Relaxed surfaces of Cr2WMo2O12 (Pbcn)

Miller indices refer to the conventional cell with roughly a = 12.8 Å, b = 9.2 Å, c = 9.3 Å. A slab's termination, or an adsorbate's site, needn't be the most stable one. Unless it was free, the lattice is the bulk crystal's, which may come from another functional.

A (100) slab with OH added as an adsorbate (8 Cr, 1 H, 8 Mo, 49 O and 4 W atoms, net moment 1 μB), relaxed in r2SCAN with the first 34 atoms held:
70
Lattice="9.2166 0 0 0 9.305 0 0 0 27.2112" pbc="T T F"
O 2.955 0.18 6.112
O 6.26 4.83 6.113
O 3.364 2.886 6.94
O 5.857 7.537 6.939
O 5.476 0.878 7.286
Mo 3.694 1.146 7.285
O 3.741 5.533 7.289
Mo 5.522 5.798 7.285
Cr 2.401 4.293 7.756
Cr 6.817 8.946 7.755
O 0.838 3.115 7.874
O 8.38 7.769 7.876
O 8.02 1.111 8.182
O 1.195 5.761 8.182
O 3.04 0.734 8.89
O 6.179 5.388 8.89
W 8.994 2.31 9.048
W 0.223 6.961 9.05
O 2.924 3.995 9.526
O 6.294 8.648 9.525
O 7.961 3.494 9.864
O 1.258 8.145 9.863
O 0.793 1.521 10.273
O 8.425 6.175 10.276
Cr 2.301 0.305 10.616
Cr 6.917 4.958 10.616
O 5.424 3.731 10.953
O 3.794 8.384 10.954
Mo 3.68 3.509 11.06
Mo 5.538 8.162 11.06
O 3.331 1.81 11.378
O 5.887 6.463 11.378
O 3.031 4.526 12.335
O 6.188 9.179 12.335
O 7.646 4.544 12.376
O 1.605 9.163 12.384
O 1.247 6.445 13.339
O 7.923 1.835 13.365
Mo 0.933 8.151 13.65
Mo 8.267 3.545 13.684
O 8.41 8.4 13.722
O 0.806 3.75 13.836
Cr 6.925 0.313 14.079
Cr 2.312 4.962 14.097
O 3.79 6.252 14.331
O 5.405 1.5 14.462
O 5.907 8.125 14.809
O 3.438 3.552 14.883
O 7.469 4.036 15.171
O 1.666 8.627 15.201
W 4.839 6.949 15.577
W 4.422 2.319 15.69
O 7.672 0.694 15.825
O 1.656 5.412 15.847
O 5.773 5.662 16.36
O 3.396 1.132 16.516
O 3.821 7.77 16.782
O 5.511 3.038 16.903
Cr 2.245 8.922 16.952
Cr 6.966 4.366 17.144
O 8.331 5.667 17.264
Mo 8.346 1.222 17.376
Mo 0.903 5.807 17.411
O 0.871 0.819 17.461
O 8.172 3.034 17.497
O 1.334 7.513 17.818
O 7.501 0.478 18.634
O 1.504 4.767 18.6
O 6.417 4.688 18.771
H 5.663 4.124 19.007

A (100) slab with OH added as an adsorbate (8 Cr, 1 H, 8 Mo, 49 O and 4 W atoms, net moment 3 μB), relaxed in r2SCAN with the first 34 atoms held:
70
Lattice="9.2166 0 0 0 9.305 0 0 0 27.2112" pbc="T T F"
O 2.955 0.18 6.112
O 6.26 4.83 6.113
O 3.364 2.886 6.94
O 5.857 7.537 6.939
O 5.476 0.878 7.286
Mo 3.694 1.146 7.285
O 3.741 5.533 7.289
Mo 5.522 5.798 7.285
Cr 2.401 4.293 7.756
Cr 6.817 8.946 7.755
O 0.838 3.115 7.874
O 8.38 7.769 7.876
O 8.02 1.111 8.182
O 1.195 5.761 8.182
O 3.04 0.734 8.89
O 6.179 5.388 8.89
W 8.994 2.31 9.048
W 0.223 6.961 9.05
O 2.924 3.995 9.526
O 6.294 8.648 9.525
O 7.961 3.494 9.864
O 1.258 8.145 9.863
O 0.793 1.521 10.273
O 8.425 6.175 10.276
Cr 2.301 0.305 10.616
Cr 6.917 4.958 10.616
O 5.424 3.731 10.953
O 3.794 8.384 10.954
Mo 3.68 3.509 11.06
Mo 5.538 8.162 11.06
O 3.331 1.81 11.378
O 5.887 6.463 11.378
O 3.031 4.526 12.335
O 6.188 9.179 12.335
O 7.638 4.559 12.385
O 1.6 9.159 12.385
O 7.914 1.825 13.314
O 1.195 6.448 13.339
Mo 8.286 3.53 13.665
Mo 0.919 8.16 13.654
O 8.404 8.435 13.745
O 0.836 3.732 13.81
Cr 6.904 0.343 14.062
Cr 2.303 4.979 14.077
O 3.726 6.345 14.287
O 5.349 1.489 14.431
O 5.919 8.15 14.826
O 3.47 3.611 14.894
O 7.537 3.952 15.177
O 1.647 8.637 15.215
W 4.788 7 15.551
W 4.424 2.342 15.683
O 7.651 0.831 15.818
O 1.645 5.428 15.838
O 5.638 5.668 16.322
O 3.354 1.193 16.535
O 5.596 3.008 16.841
O 3.807 7.838 16.784
O 8.244 5.844 16.99
Cr 2.248 8.942 16.95
Cr 6.836 4.5 17.231
Mo 0.773 5.868 17.316
Mo 8.302 1.23 17.399
O 0.792 0.787 17.47
O 8.269 3.113 17.76
O 1.329 7.51 17.816
H 9.051 3.547 18.209
O 1.048 4.668 18.52
O 7.451 0.374 18.569
O 6.443 4.766 18.705

A (100) slab (8 Cr, 8 Mo, 48 O and 4 W atoms), relaxed in HSE06+D4 with the first 34 atoms held:
68
Lattice="9.2166 0 0 0 9.305 0 0 0 27.2112" pbc="T T F"
O 2.955 0.18 6.112
O 6.26 4.83 6.113
O 3.364 2.886 6.94
O 5.857 7.537 6.939
O 5.476 0.878 7.286
Mo 3.694 1.146 7.285
O 3.741 5.533 7.289
Mo 5.522 5.798 7.285
Cr 2.401 4.293 7.756
Cr 6.817 8.946 7.755
O 0.838 3.115 7.874
O 8.38 7.769 7.876
O 8.02 1.111 8.182
O 1.195 5.761 8.182
O 3.04 0.734 8.89
O 6.179 5.388 8.89
W 8.994 2.31 9.048
W 0.223 6.961 9.05
O 2.924 3.995 9.526
O 6.294 8.648 9.525
O 7.961 3.494 9.864
O 1.258 8.145 9.863
O 0.793 1.521 10.273
O 8.425 6.175 10.276
Cr 2.301 0.305 10.616
Cr 6.917 4.958 10.616
O 5.424 3.731 10.953
O 3.794 8.384 10.954
Mo 3.68 3.509 11.06
Mo 5.538 8.162 11.06
O 3.331 1.81 11.378
O 5.887 6.463 11.378
O 3.031 4.526 12.335
O 6.188 9.179 12.335
O 7.644 4.518 12.368
O 1.573 9.17 12.368
O 7.942 1.828 13.327
O 1.276 6.48 13.328
Mo 8.29 3.512 13.63
Mo 0.928 8.165 13.63
O 0.8 3.741 13.735
O 8.418 8.393 13.736
Cr 6.915 0.309 14.079
Cr 2.304 4.962 14.079
O 5.394 1.52 14.409
O 3.823 6.174 14.408
O 3.345 3.484 14.808
O 5.874 8.136 14.808
O 7.532 4.004 15.139
O 1.686 8.656 15.139
W 4.38 2.313 15.617
W 4.838 6.965 15.617
O 7.647 0.725 15.803
O 1.572 5.377 15.803
O 3.406 1.123 16.478
O 5.81 5.774 16.478
O 5.434 3.128 16.776
O 3.785 7.782 16.776
Cr 7.005 4.299 16.911
Cr 2.213 8.952 16.912
O 0.858 0.875 17.371
Mo 8.309 1.148 17.383
O 8.36 5.53 17.369
Mo 0.909 5.8 17.383
O 7.973 2.877 17.7
O 1.247 7.528 17.701
O 7.576 0.2 18.552
O 1.639 4.85 18.552

A (100) slab with OH added as an adsorbate (8 Cr, 1 H, 8 Mo, 49 O and 4 W atoms, net moment 1 μB), relaxed in HSE06+D4 with the first 34 atoms held:
70
Lattice="9.2166 0 0 0 9.305 0 0 0 27.2112" pbc="T T F"
O 2.955 0.18 6.112
O 6.26 4.83 6.113
O 3.364 2.886 6.94
O 5.857 7.537 6.939
O 5.476 0.878 7.286
Mo 3.694 1.146 7.285
O 3.741 5.533 7.289
Mo 5.522 5.798 7.285
Cr 2.401 4.293 7.756
Cr 6.817 8.946 7.755
O 0.838 3.115 7.874
O 8.38 7.769 7.876
O 8.02 1.111 8.182
O 1.195 5.761 8.182
O 3.04 0.734 8.89
O 6.179 5.388 8.89
W 8.994 2.31 9.048
W 0.223 6.961 9.05
O 2.924 3.995 9.526
O 6.294 8.648 9.525
O 7.961 3.494 9.864
O 1.258 8.145 9.863
O 0.793 1.521 10.273
O 8.425 6.175 10.276
Cr 2.301 0.305 10.616
Cr 6.917 4.958 10.616
O 5.424 3.731 10.953
O 3.794 8.384 10.954
Mo 3.68 3.509 11.06
Mo 5.538 8.162 11.06
O 3.331 1.81 11.378
O 5.887 6.463 11.378
O 3.031 4.526 12.335
O 6.188 9.179 12.335
O 7.654 4.529 12.364
O 1.597 9.153 12.376
O 1.252 6.464 13.346
O 7.925 1.851 13.381
Mo 0.932 8.157 13.633
Mo 8.267 3.551 13.668
O 8.426 8.407 13.71
O 0.788 3.763 13.824
Cr 6.928 0.311 14.073
Cr 2.31 4.96 14.089
O 3.805 6.23 14.327
O 5.4 1.493 14.452
O 3.425 3.528 14.848
O 5.909 8.11 14.775
O 7.461 4.061 15.125
O 1.673 8.643 15.157
W 4.849 6.948 15.55
W 4.416 2.319 15.658
O 7.664 0.663 15.827
O 1.666 5.391 15.843
O 5.791 5.682 16.339
O 3.4 1.143 16.493
O 3.83 7.78 16.735
O 5.5 3.064 16.847
Cr 2.251 8.929 16.913
Cr 6.973 4.367 17.088
O 8.344 5.655 17.212
Mo 8.357 1.225 17.339
O 0.868 0.822 17.412
O 8.171 3.023 17.408
Mo 0.9 5.809 17.375
O 1.325 7.508 17.747
O 7.529 0.517 18.609
O 1.492 4.798 18.573
O 6.451 4.663 18.709
H 5.692 4.114 18.949
